Relaxed point defects in La2Mo3O12 (C2/c)

Each is one defect in a periodic cell, named by the atoms that it adds and removes. Nearby atoms may have rearranged, and its site needn't be the most stable one. Unless it was free, the lattice is the bulk crystal's, which may come from another functional.

O in place of one Mo atom (La12Mo17O73, charge -6), loosely relaxed in r2SCAN:
102
Lattice="0 11.9098 0 3.7726 0 -11.4288 -11.3906 5.9549 0.0007" pbc="T T T"
O -0.645 9.287 -11.066
O -4.458 15.075 -11.086
O -1.422 6.463 -10.99
O 3.038 3.243 -10.92
O -5.256 12.363 -10.93
O 2.406 12.351 -10.866
Mo 0.87 1.391 -10.669
Mo -2.898 7.446 -10.622
La -2.922 13.295 -10.578
Mo -6.743 13.35 -10.558
O -0.615 12.35 -10.455
La -6.682 7.452 -10.367
O -1.51 3.439 -10.267
O -4.347 6.509 -10.287
O 3.154 6.54 -10.193
La 0.813 7.414 -10.12
O -5.119 9.542 -10.079
O 2.402 9.428 -9.946
O 0.997 2.242 -9.16
O 0.255 5.23 -9.093
O -2.603 8.312 -9.114
O -6.399 14.239 -9.084
O -7.107 5.465 -8.975
O -3.384 11.509 -8.966
Mo -1.128 4.279 -8.671
Mo -4.722 10.448 -8.567
Mo -8.467 16.381 -8.533
O -2.395 5.421 -8.289
O -2.947 14.371 -8.263
O -6.697 8.452 -8.208
O 1.575 11.453 -8.158
O -6.053 11.488 -8.121
O 0.384 7.84 -7.998
O -0.589 3.444 -7.177
O -4.215 9.585 -7.083
O -8.779 12.806 -7.109
O -7.998 15.557 -7.013
O -8.564 9.089 -6.826
O -1.339 12.584 -6.785
La 1.055 1.548 -6.667
La -2.726 7.412 -6.746
O -5.238 6.928 -6.649
La -6.585 13.452 -6.624
Mo -2.738 13.624 -6.638
Mo -6.755 7.85 -6.504
Mo 1.071 7.233 -6.273
O -0.7 6.412 -6.165
O -1.388 9.39 -6.155
O -4.161 12.592 -6.243
O -5.017 15.31 -6.216
O -7.995 6.554 -6.121
O -9.345 9.2 -5.578
O -2.469 2.879 -5.37
O 1.292 8.766 -5.412
O -3.327 5.57 -5.197
O -6.33 8.965 -5.199
O 0.629 11.359 -5.249
O 1.406 6.086 -4.908
Mo -0.871 10.436 -4.851
Mo -4.646 4.442 -4.829
O -6.479 12.067 -4.785
La -8.477 16.481 -4.666
La -0.211 4.482 -4.618
La -4.686 10.635 -4.602
O 0.065 2.051 -4.407
O -6.14 5.288 -4.436
O -2.291 11.39 -4.427
O -3.18 8.364 -4.289
O -7.03 14.487 -4.26
O -4.284 3.571 -3.329
O -9.079 6.666 -3.32
O -0.568 9.567 -3.342
O -1.458 6.31 -3.182
Mo -6.615 13.12 -3.066
O -9.934 9.595 -3.011
Mo -2.806 7.363 -2.844
Mo -10.416 7.7 -2.847
O -5.09 12.159 -2.737
O -4.209 6.377 -2.457
O -8.024 12.285 -2.479
O -5.012 9.504 -2.364
O -9.059 15.622 -2.421
O -1.222 3.572 -2.31
O -0.241 0.584 -2.179
O -6.28 14.23 -1.582
O -2.373 8.329 -1.397
O -7.142 5.301 -1.182
La -4.812 4.383 -1.13
La -8.741 10.302 -1.136
La -0.917 10.454 -1.092
O -3.171 11.246 -1.141
O -9.875 8.18 -1.025
O -11.013 11.337 -0.972
Mo -4.762 10.45 -0.909
Mo -8.618 16.294 -0.866
Mo -1.074 4.397 -0.784
O -3.225 2.536 -0.54
O -7.048 8.517 -0.526
O -6.356 11.236 -0.471
O -2.578 5.348 -0.444
O -10.871 14.477 -0.434
O -10.057 17.204 -0.317

O in place of one Mo atom (La12Mo17O73, charge +3, atomic moments summing to 0.8 μB), loosely relaxed in r2SCAN:
102
Lattice="0 11.9098 0 3.7726 0 -11.4288 -11.3906 5.9549 0.0007" pbc="T T T"
O 3.218 3.165 -11.057
O -0.571 9.22 -11.062
O -1.37 6.456 -11.036
O 2.468 12.417 -10.984
O -5.139 12.591 -10.855
O -4.333 15.313 -10.852
Mo 1.048 1.594 -10.679
Mo -2.807 7.494 -10.587
Mo -6.596 13.627 -10.58
La 0.963 7.402 -10.472
O 3.34 6.733 -10.44
O -4.299 6.607 -10.296
O -0.426 12.606 -10.34
La -2.761 13.364 -10.27
O -1.359 3.513 -10.151
La -6.645 7.38 -10.191
O 2.472 9.429 -10.16
O -5.267 9.476 -9.915
O 1.351 2.398 -9.141
O 0.495 5.444 -9.055
O -2.484 8.299 -9.066
O -6.421 14.372 -8.995
O -7.182 5.4 -8.925
O -3.526 11.454 -8.898
Mo -0.903 4.473 -8.689
Mo 2.846 10.313 -8.626
Mo -4.821 10.392 -8.424
O -2.227 5.536 -8.307
O 1.503 11.356 -8.277
O 0.84 8.208 -8.147
O -3.308 14.223 -8.058
O -6.202 11.362 -7.976
O -6.733 8.007 -7.839
O -0.58 3.473 -7.229
O -1.455 12.455 -7.074
O -8.164 15.416 -7.074
La 0.8 1.383 -6.975
O -4.278 9.434 -6.995
La -2.755 7.377 -6.803
La -6.603 13.46 -6.745
O -8.868 12.558 -6.577
Mo -2.907 13.335 -6.593
O -4.984 6.502 -6.463
Mo 1.014 7.488 -6.54
O -0.354 6.358 -6.183
Mo -6.668 7.309 -6.222
O -1.202 9.091 -6.231
O -5.125 15.377 -6.227
O -8.405 6.726 -6.097
O -9.223 9.695 -6.098
O -4.396 12.385 -6.138
O 0.484 11.339 -5.404
O -2.488 2.518 -5.295
O -3.098 5.348 -5.324
O 1.222 8.664 -5.235
Mo -4.833 4.789 -5.144
O -6.432 8.645 -5.144
O -8.813 10.258 -5.025
O -6.515 5.616 -4.889
Mo -0.885 10.265 -4.95
La -0.972 4.329 -4.796
La -8.657 16.476 -4.811
La -4.609 10.306 -4.657
O -2.35 11.217 -4.729
O 0.411 2.196 -4.631
O -6.616 11.772 -4.575
O -7.253 14.389 -4.453
O -3.096 8.351 -4.327
O -9.72 10.745 -4.235
O -4.788 4.067 -3.546
O -5.978 12.31 -3.535
O -1.381 6.263 -3.267
O -0.559 9.621 -3.339
O -9.361 6.292 -3.22
Mo 0.8 1.526 -3.009
Mo -2.669 7.374 -2.869
Mo -7.409 13.881 -2.744
O -0.914 3.439 -2.507
O -4.104 6.477 -2.476
O -9.337 9.063 -2.527
O -5.158 9.606 -2.406
O -8.328 12.479 -2.366
O -0.557 12.524 -2.432
O -8.636 15.316 -2.401
O -6.216 14.262 -1.494
O -2.249 8.338 -1.406
O -9.892 8.372 -1.353
O -3.338 11.285 -1.256
O -7.18 5.283 -1.172
La -4.69 4.502 -1.136
La -0.977 10.472 -1.074
O -10.835 11.218 -1.056
Mo -0.889 4.299 -0.937
Mo -4.795 10.383 -0.871
La -8.505 10.537 -0.755
Mo -8.609 16.312 -0.749
O -3.098 2.707 -0.581
O -2.345 5.339 -0.623
O -9.997 5.489 -0.464
O -10.52 14.812 -0.485
O -6.963 8.694 -0.393
O -6.228 11.434 -0.427

O in place of one Mo atom (La12Mo17O73, charge +1, atomic moments summing to 0.9 μB), loosely relaxed in r2SCAN:
102
Lattice="0 11.9098 0 3.7726 0 -11.4288 -11.3906 5.9549 0.0007" pbc="T T T"
O -0.605 9.228 -11.076
O 3.154 3.149 -10.973
O -1.366 6.478 -11.031
O 2.453 12.409 -10.955
O -4.341 15.191 -10.966
O -5.177 12.482 -10.806
Mo 1.028 1.591 -10.674
Mo -2.82 7.497 -10.604
Mo -6.648 13.515 -10.526
La 0.938 7.403 -10.447
O -0.453 12.597 -10.403
La -2.801 13.387 -10.354
O -4.308 6.611 -10.294
O 3.269 6.652 -10.284
La -6.637 7.346 -10.25
O -1.374 3.531 -10.167
O 2.409 9.442 -10.125
O -5.261 9.486 -9.927
O 1.254 2.398 -9.125
O -2.501 8.318 -9.088
O -7.191 5.383 -8.96
O 0.454 5.455 -9.028
O -6.419 14.335 -8.985
O -3.471 11.459 -8.909
Mo -0.947 4.478 -8.683
Mo 2.817 10.337 -8.605
Mo -4.794 10.421 -8.454
O -2.272 5.554 -8.327
O 1.501 11.411 -8.249
O 0.819 8.222 -8.133
O -3.205 14.245 -8.108
O -6.17 11.389 -7.986
O -6.731 7.943 -7.875
O -0.633 3.497 -7.218
O -8.169 15.434 -7.067
O -4.284 9.453 -7.021
O -1.4 12.476 -7.008
La 0.882 1.477 -6.881
La -2.741 7.401 -6.804
La -6.59 13.459 -6.686
O -8.846 12.564 -6.611
Mo -2.858 13.377 -6.611
O -4.963 6.469 -6.52
Mo 1.02 7.466 -6.546
O -9.243 9.545 -6.288
O -5.082 15.379 -6.26
O -0.405 6.4 -6.213
Mo -6.648 7.266 -6.248
O -1.256 9.179 -6.227
O -4.355 12.413 -6.199
O -8.36 6.644 -6.095
O -2.472 2.564 -5.308
O -3.065 5.378 -5.339
O 1.207 8.647 -5.254
O 0.482 11.356 -5.339
Mo -4.786 4.788 -5.166
O -6.387 8.606 -5.174
O -8.84 10.157 -5.158
O -6.464 5.605 -4.884
Mo -0.925 10.322 -4.927
La -0.88 4.378 -4.753
La -4.687 10.376 -4.694
O -2.398 11.26 -4.682
La -8.655 16.436 -4.74
O 0.347 2.173 -4.559
O -9.853 10.786 -4.473
O -7.239 14.491 -4.461
O -6.552 11.984 -4.354
O -3.157 8.391 -4.342
O -4.717 4.061 -3.571
O -5.524 12.514 -3.405
O -1.415 6.328 -3.267
O -0.618 9.604 -3.342
O -9.31 6.323 -3.22
Mo 0.816 1.513 -2.964
Mo -2.714 7.425 -2.88
Mo -7.05 13.586 -2.911
O -4.133 6.502 -2.485
O -9.495 9.092 -2.465
O -0.985 3.461 -2.433
O -5.137 9.625 -2.431
O -0.529 12.494 -2.367
O -8.61 15.297 -2.413
O -8.273 12.532 -2.309
O -6.187 14.315 -1.52
O -2.303 8.361 -1.395
La -4.729 4.504 -1.156
O -7.114 5.303 -1.158
O -9.913 8.295 -1.248
O -3.309 11.282 -1.239
La -0.935 10.443 -1.049
O -10.895 11.209 -0.968
Mo -0.952 4.286 -0.857
Mo -4.784 10.401 -0.891
Mo -8.539 16.241 -0.872
La -8.541 10.54 -0.812
O -3.096 2.716 -0.573
O -2.396 5.354 -0.575
O -9.986 5.358 -0.528
O -6.24 11.424 -0.462
O -6.991 8.681 -0.419
O -10.667 14.636 -0.439

O in place of one Mo atom (La12Mo17O73, charge -1, atomic moments summing to 0.8 μB), loosely relaxed in r2SCAN:
102
Lattice="0 11.9098 0 3.7726 0 -11.4288 -11.3906 5.9549 0.0007" pbc="T T T"
O -4.415 15.105 -11.062
O -1.366 6.464 -10.992
O -0.63 9.199 -11.02
O 3.091 3.244 -10.908
O -5.195 12.408 -10.884
O 2.407 12.447 -10.922
Mo 0.968 1.588 -10.602
Mo -2.815 7.494 -10.589
Mo -6.657 13.443 -10.538
La -2.859 13.356 -10.475
La 0.94 7.415 -10.412
O -0.502 12.565 -10.387
O -4.293 6.597 -10.298
La -6.658 7.429 -10.342
O 3.245 6.611 -10.203
O -1.4 3.523 -10.13
O 2.397 9.509 -10.062
O -5.189 9.493 -9.984
O -2.514 8.297 -9.053
O 1.163 2.379 -9.04
O 0.405 5.46 -8.989
O -3.393 11.474 -8.967
O -6.351 14.291 -9.032
O -7.212 5.506 -8.919
Mo -0.964 4.443 -8.629
Mo 2.82 10.428 -8.568
Mo -4.747 10.46 -8.535
O -2.292 5.502 -8.241
O 1.471 11.457 -8.177
O -3.145 14.277 -8.194
O 0.658 8.273 -8.12
O -6.112 11.46 -8.105
O -7.008 8.365 -8.023
O -0.589 3.503 -7.145
O -4.281 9.496 -7.085
O -8.149 15.456 -7.079
O -5.184 6.644 -6.859
O -1.366 12.561 -6.917
La -2.82 7.422 -6.773
O -8.933 12.601 -6.786
La 0.924 1.482 -6.737
La -6.636 13.418 -6.683
Mo -2.851 13.463 -6.66
Mo 0.946 7.503 -6.56
Mo -6.665 7.541 -6.511
O -4.28 12.429 -6.285
O -8.151 6.539 -6.153
O -0.499 6.469 -6.17
O -1.28 9.198 -6.182
O -5.102 15.229 -6.179
O -8.934 9.32 -6.044
O -2.567 2.693 -5.347
O -3.235 5.452 -5.288
O 1.253 8.667 -5.27
O 0.56 11.343 -5.286
O -6.273 8.68 -5.241
O 1.365 4.966 -4.983
O -8.935 10.162 -5.034
Mo -4.714 4.468 -4.9
Mo -0.886 10.335 -4.886
La -0.968 4.38 -4.691
La -4.703 10.448 -4.678
O -6.639 11.901 -4.736
La -8.548 16.445 -4.669
O -6.182 5.388 -4.597
O -2.339 11.279 -4.622
O 0.334 2.268 -4.489
O -3.205 8.365 -4.333
O -7.106 14.465 -4.294
O -4.381 3.67 -3.374
O -9.121 6.471 -3.268
O -0.632 9.565 -3.321
O -1.463 6.35 -3.244
O -5.131 12.4 -3.226
O -9.263 9.301 -2.951
Mo -6.686 13.289 -2.987
Mo -2.797 7.408 -2.863
Mo -10.385 7.603 -2.876
O -4.181 6.412 -2.494
O -0.308 0.579 -2.356
O -1.107 3.539 -2.377
O -5.06 9.521 -2.409
O -8.046 12.363 -2.42
O -8.991 15.583 -2.4
O -6.22 14.263 -1.529
O -2.376 8.352 -1.385
O -7.114 5.293 -1.173
O -3.272 11.223 -1.182
La -4.775 4.464 -1.096
O -10.012 8.261 -1.13
La -0.91 10.484 -1.065
La -8.591 10.42 -0.998
O -10.937 11.273 -0.989
Mo -4.763 10.342 -0.884
Mo -8.6 16.309 -0.855
Mo -0.995 4.356 -0.814
O -3.149 2.719 -0.495
O -2.452 5.403 -0.514
O -6.223 11.362 -0.512
O -10.037 5.374 -0.356
O -6.962 8.65 -0.433
O -10.796 14.563 -0.416

O in place of one Mo atom (La12Mo17O73, charge -3, atomic moments summing to 0.9 μB), loosely relaxed in r2SCAN:
102
Lattice="0 11.9098 0 3.7726 0 -11.4288 -11.3906 5.9549 0.0007" pbc="T T T"
O -0.63 9.27 -11.09
O -4.438 15.076 -11.053
O -1.374 6.44 -10.983
O 3.012 3.199 -10.871
O -5.258 12.395 -10.899
O 2.409 12.431 -10.902
Mo 0.962 1.569 -10.623
Mo -2.851 7.422 -10.551
La -2.892 13.311 -10.576
O -0.516 12.535 -10.469
Mo -6.699 13.443 -10.531
La 0.901 7.451 -10.442
La -6.658 7.429 -10.299
O -1.416 3.534 -10.17
O -4.302 6.513 -10.169
O 3.184 6.629 -10.211
O -5.178 9.51 -9.957
O 2.4 9.503 -10.047
O 1.111 2.338 -9.053
O -2.507 8.293 -9.056
O 0.391 5.462 -8.995
O -6.397 14.292 -9.026
O -7.198 5.484 -8.882
O -3.414 11.522 -8.945
Mo -0.981 4.441 -8.658
Mo -8.565 16.372 -8.553
Mo -4.757 10.487 -8.512
O -3.107 14.29 -8.268
O -2.295 5.516 -8.24
O 1.483 11.459 -8.174
O 0.635 8.311 -8.147
O -6.131 11.476 -8.08
O -6.935 8.418 -8.031
O -0.599 3.489 -7.188
O -4.269 9.536 -7.064
O -1.355 12.519 -6.963
O -8.155 15.473 -7.041
O -8.949 12.645 -6.863
La 0.924 1.461 -6.697
O -5.21 6.735 -6.725
La -2.832 7.444 -6.745
Mo -2.817 13.472 -6.735
Mo 0.94 7.533 -6.585
La -6.647 13.443 -6.61
Mo -6.687 7.667 -6.46
O -8.837 9.25 -6.322
O -4.25 12.477 -6.313
O -0.501 6.501 -6.17
O -1.27 9.225 -6.199
O -5.089 15.292 -6.201
O -8.105 6.577 -6.118
O -2.521 2.695 -5.419
O -8.807 10.244 -5.378
O -3.21 5.452 -5.281
O 1.281 8.668 -5.278
O 0.603 11.319 -5.278
O 1.391 4.898 -5.242
O -6.301 8.807 -5.18
Mo -4.676 4.462 -4.875
Mo -0.878 10.356 -4.9
O -6.528 12.078 -4.773
La -0.876 4.32 -4.659
La -4.748 10.622 -4.585
O -2.32 11.314 -4.622
La -8.482 16.453 -4.617
O 0.287 2.197 -4.533
O -6.133 5.365 -4.483
O -3.195 8.359 -4.328
O -7.044 14.509 -4.243
O -4.283 3.606 -3.392
O -0.639 9.552 -3.353
O -8.973 6.642 -3.304
O -1.449 6.322 -3.25
O -9.564 9.468 -2.956
Mo -6.624 13.137 -3.043
Mo -2.792 7.378 -2.874
Mo -10.268 7.726 -2.848
O -5.114 12.155 -2.739
O -4.18 6.375 -2.511
O -0.187 0.597 -2.353
O -1.157 3.499 -2.354
O -5.053 9.483 -2.385
O -8.025 12.31 -2.438
O -9.085 15.658 -2.388
O -6.252 14.259 -1.573
O -2.364 8.313 -1.402
O -3.174 11.203 -1.189
La -4.829 4.408 -1.138
O -7.155 5.308 -1.126
La -0.878 10.549 -1.128
O -9.957 8.139 -0.976
La -8.694 10.283 -1.046
Mo -4.757 10.431 -0.939
O -11.009 11.216 -0.944
Mo -1.07 4.308 -0.785
Mo -8.63 16.302 -0.82
O -3.149 2.715 -0.51
O -2.508 5.383 -0.507
O -7.055 8.503 -0.423
O -6.308 11.256 -0.431
O -10.818 14.562 -0.417
O -10.044 5.344 -0.263

O in place of one Mo atom (La12Mo17O73, charge -5, atomic moments summing to 0.8 μB), loosely relaxed in r2SCAN:
102
Lattice="0 11.9098 0 3.7726 0 -11.4288 -11.3906 5.9549 0.0007" pbc="T T T"
O -0.674 9.236 -11.07
O -4.464 15.074 -11.087
O -1.432 6.452 -10.992
O 3.038 3.238 -10.883
O -5.267 12.366 -10.94
O 2.384 12.364 -10.861
Mo 0.866 1.424 -10.625
Mo -2.894 7.464 -10.64
La -2.924 13.295 -10.581
Mo -6.748 13.359 -10.553
La -6.68 7.438 -10.418
O -0.61 12.382 -10.425
O -1.508 3.434 -10.252
O -4.345 6.53 -10.302
O 3.143 6.558 -10.182
La 0.793 7.403 -10.072
O -5.146 9.534 -10.066
O 2.358 9.445 -9.903
O 0.994 2.254 -9.095
O 0.278 5.204 -9.076
O -2.592 8.32 -9.129
O -6.387 14.23 -9.074
O -7.131 5.485 -8.965
O -3.379 11.508 -8.972
Mo -1.109 4.259 -8.654
Mo -4.714 10.447 -8.572
Mo -8.498 16.412 -8.513
O -2.361 5.412 -8.28
O -6.676 8.349 -8.168
O -2.927 14.361 -8.247
O -6.057 11.464 -8.112
O 1.549 11.49 -8.113
O 0.316 7.784 -7.933
O -0.576 3.445 -7.133
O -4.225 9.54 -7.104
O -8.801 12.776 -7.098
O -8.016 15.567 -7.01
O -8.658 9.234 -6.884
La -2.628 7.427 -6.777
O -1.313 12.571 -6.79
O -5.084 6.697 -6.704
La 1.005 1.552 -6.635
Mo -6.547 7.645 -6.551
La -6.581 13.449 -6.626
Mo -2.735 13.595 -6.635
O -4.161 12.561 -6.268
O -7.984 6.595 -6.187
Mo 1.072 7.203 -6.234
O -4.999 15.299 -6.209
O -0.726 6.403 -6.095
O -1.358 9.412 -6.146
O -9.272 9.498 -5.73
O -2.481 2.834 -5.351
O 1.318 8.722 -5.36
O -6.261 8.829 -5.284
O -3.234 5.516 -5.161
O 0.655 11.368 -5.246
O 1.349 6.012 -4.899
Mo -4.622 4.45 -4.838
Mo -0.867 10.467 -4.845
O -6.49 12.046 -4.811
La -8.463 16.461 -4.651
La -0.424 4.542 -4.552
La -4.692 10.629 -4.629
O 0.089 2.106 -4.466
O -6.121 5.326 -4.484
O -2.301 11.411 -4.442
O -3.183 8.363 -4.299
O -7.017 14.487 -4.272
O -9.057 6.735 -3.404
O -4.305 3.582 -3.331
O -0.575 9.595 -3.338
O -1.465 6.34 -3.119
Mo -6.597 13.123 -3.072
O -9.945 9.618 -3.049
Mo -10.405 7.73 -2.882
Mo -2.83 7.392 -2.829
O -5.076 12.169 -2.777
O -8.008 12.285 -2.49
O -4.224 6.393 -2.447
O -5.031 9.493 -2.398
O -9.077 15.628 -2.425
O -1.255 3.568 -2.28
O -0.221 0.594 -2.239
O -6.275 14.229 -1.588
O -2.399 8.373 -1.393
O -7.161 5.297 -1.199
La -8.758 10.324 -1.156
La -4.82 4.393 -1.118
O -9.875 8.191 -1.063
La -0.927 10.477 -1.092
O -3.204 11.22 -1.126
O -11.034 11.323 -0.954
Mo -4.778 10.401 -0.916
Mo -8.631 16.292 -0.866
Mo -1.096 4.39 -0.748
O -3.218 2.57 -0.496
O -7.051 8.542 -0.539
O -6.34 11.237 -0.48
O -2.584 5.36 -0.41
O -10.886 14.508 -0.409
O -10.065 17.218 -0.322

O in place of one Mo atom (La12Mo17O73, charge -7, atomic moments summing to 0.9 μB), loosely relaxed in r2SCAN:
102
Lattice="0 11.9098 0 3.7726 0 -11.4288 -11.3906 5.9549 0.0007" pbc="T T T"
O -0.611 9.394 -11.108
O -1.426 6.456 -11.022
O -4.499 15.09 -11.025
O 2.965 3.171 -10.873
O 2.398 12.344 -10.885
O -5.296 12.364 -10.88
Mo 0.883 1.406 -10.736
O -0.596 12.32 -10.715
La -2.929 13.304 -10.669
Mo -2.913 7.409 -10.619
Mo -6.77 13.366 -10.51
La -6.681 7.446 -10.355
O -1.497 3.438 -10.286
O -4.361 6.492 -10.212
O 3.115 6.571 -10.162
La 0.769 7.456 -10.182
O -5.113 9.556 -10.051
O 2.396 9.433 -9.955
O 0.866 2.18 -9.175
O 0.278 5.232 -9.132
O -2.551 8.295 -9.136
O -7.113 5.459 -8.97
O -3.361 11.543 -8.962
O -6.436 14.269 -9.042
Mo -1.093 4.271 -8.693
Mo -4.701 10.487 -8.557
Mo -8.469 16.369 -8.531
O -2.355 5.42 -8.309
O -2.913 14.376 -8.282
O -6.702 8.428 -8.204
O 1.576 11.448 -8.157
O -6.041 11.511 -8.096
O 0.443 7.841 -8.018
O -0.546 3.465 -7.182
O -4.193 9.591 -7.1
O -8.749 12.8 -7.063
O -8.008 15.56 -7.004
La -2.724 7.417 -6.753
O -8.554 9.077 -6.838
O -1.31 12.57 -6.812
La 1.068 1.534 -6.662
Mo -2.712 13.613 -6.668
O -5.224 6.937 -6.628
La -6.565 13.479 -6.564
Mo -6.745 7.858 -6.491
Mo 1.082 7.238 -6.28
O -0.696 6.43 -6.189
O -1.371 9.384 -6.185
O -4.146 12.612 -6.248
O -5.022 15.373 -6.232
O -7.974 6.558 -6.096
O -9.327 9.199 -5.586
O -2.444 2.876 -5.409
O 1.286 8.769 -5.412
O -3.294 5.578 -5.203
O -6.317 8.998 -5.208
O 0.648 11.35 -5.242
O 1.393 6.082 -4.905
Mo -0.853 10.422 -4.872
Mo -4.634 4.47 -4.827
O -6.446 12.076 -4.741
La -0.211 4.482 -4.634
La -8.428 16.451 -4.633
La -4.676 10.661 -4.477
O -2.267 11.391 -4.462
O 0.073 2.052 -4.421
O -6.106 5.332 -4.387
O -3.165 8.364 -4.27
O -7.034 14.544 -4.272
O -4.244 3.559 -3.364
O -0.578 9.542 -3.364
O -9.065 6.693 -3.312
O -1.435 6.286 -3.202
O -9.92 9.601 -3.016
Mo -6.7 13.095 -3.026
Mo -10.415 7.712 -2.852
Mo -2.789 7.329 -2.846
O -5.126 12.127 -2.577
O -4.195 6.345 -2.481
O -8.142 12.351 -2.411
O -9.093 15.628 -2.395
O -1.193 3.528 -2.321
O -5.068 9.483 -2.346
O -0.222 0.572 -2.197
O -6.291 14.313 -1.503
O -2.354 8.26 -1.379
O -3.086 11.166 -1.311
La -4.875 4.333 -1.168
O -7.187 5.336 -1.14
La -8.752 10.31 -1.104
La -0.918 10.431 -1.117
O -9.92 8.198 -1.012
Mo -4.774 10.555 -0.969
O -11.05 11.265 -0.897
Mo -1.111 4.32 -0.768
Mo -8.637 16.287 -0.835
O -3.175 2.577 -0.592
O -2.578 5.321 -0.47
O -7.105 8.465 -0.513
O -6.448 11.193 -0.454
O -10.873 14.468 -0.413
O -10.065 17.212 -0.294

La in place of one O atom (La13Mo18O71, charge +1, atomic moments summing to 1.8 μB), loosely relaxed in r2SCAN:
102
Lattice="0 11.9098 0 3.7726 0 -11.4288 -11.3906 5.9549 0.0007" pbc="T T T"
O -0.666 9.264 -10.982
O -4.474 15.191 -10.994
O 2.434 0.619 -10.9
O -1.348 6.503 -10.886
O -5.188 12.398 -10.909
O 3.163 3.469 -10.787
Mo -2.853 7.5 -10.551
Mo 0.98 1.624 -10.535
Mo -6.708 13.295 -10.521
La 0.861 7.493 -10.391
La -2.891 13.428 -10.386
O -4.317 6.567 -10.251
La -6.599 7.427 -10.317
O -0.49 12.633 -10.285
O -1.448 3.591 -10.126
O 3.173 6.395 -10.112
O -5.188 9.526 -10.034
O 2.365 9.515 -10.026
O -2.632 8.383 -9.056
O 1.248 2.495 -8.975
O 0.56 5.367 -8.986
O -6.425 14.174 -9.038
O -7.201 5.495 -8.922
O -3.415 11.558 -8.914
Mo -1 4.486 -8.598
Mo -4.758 10.485 -8.551
Mo 2.802 10.467 -8.55
La -8.589 10.41 -8.452
O -2.293 5.601 -8.178
O -6.297 11.396 -8.193
O 1.46 11.531 -8.218
O 0.54 8.263 -8.097
O -7.228 8.405 -8.136
O -3.212 14.369 -8.122
O -0.647 3.545 -7.081
O -8.191 15.451 -7.084
O -4.323 9.633 -7.015
O -8.957 12.52 -6.967
O -1.461 12.581 -6.915
La -3.003 7.454 -6.757
La 0.816 1.467 -6.686
La -6.63 13.42 -6.676
O -5.214 6.985 -6.62
Mo 0.937 7.489 -6.569
Mo -2.92 13.506 -6.623
Mo -6.912 7.678 -6.428
O -9.255 9.613 -6.229
O -4.372 12.478 -6.239
O -0.323 6.321 -6.07
O -8.335 6.535 -6.125
O -1.184 9.028 -6.068
O -5.127 15.241 -6.139
O -6.953 11.2 -5.368
O -2.582 2.674 -5.264
O 0.536 11.29 -5.275
O -3.265 5.434 -5.234
O 1.368 8.558 -5.245
Mo -7.871 9.672 -4.979
Mo -4.773 4.484 -4.853
O -6.224 8.685 -4.839
Mo -0.87 10.252 -4.832
La -1.055 4.39 -4.708
La -8.56 16.445 -4.652
O -6.261 5.37 -4.574
La -4.599 10.497 -4.645
O -2.306 11.236 -4.63
O 0.381 2.376 -4.351
O -3.181 8.417 -4.265
O -7.113 14.336 -4.329
O -8.623 9.398 -3.372
O -4.485 3.66 -3.325
O -5.309 12.414 -3.269
O -1.479 6.343 -3.227
O -9.166 6.447 -3.174
O -0.566 9.564 -3.24
Mo 0.917 1.576 -2.805
Mo -2.809 7.415 -2.828
Mo -6.68 13.403 -2.847
O -4.208 6.435 -2.476
O -8.011 12.332 -2.488
O -5.079 9.636 -2.355
O -0.406 12.441 -2.385
O -1.127 3.594 -2.316
O -8.861 15.549 -2.347
O -6.246 14.351 -1.375
O -10.08 8.429 -1.255
O -2.405 8.367 -1.346
O -7.081 5.37 -1.097
La -8.518 10.403 -1.059
O -3.262 11.309 -1.115
O -10.898 11.388 -1.051
La -4.787 4.515 -1.031
La -0.94 10.451 -0.99
Mo -0.954 4.477 -0.817
Mo -4.766 10.432 -0.831
Mo -8.567 16.369 -0.821
O -2.423 5.475 -0.541
O -6.241 11.429 -0.455
O -3.095 2.762 -0.405
O -10.068 5.405 -0.415
O -7.007 8.605 -0.439
O -10.9 14.423 -0.349
